Relaxed crystal structures

YSc2Co12Ga3 (P6/mmm), relaxed in r2SCAN:
{"group": "P6/mmm", "cell": {"a": 8.458, "c": 3.988}, "sites": [["Y", "1a", 0, 0, 0], ["Sc", "2c", "1/3", "2/3", 0], ["Co", "6j", 0.3262, 0, 0], ["Co", "6m", 0.1647, 0.3294, 0.5], ["Ga", "3g", 0.5, 0, 0.5]]}
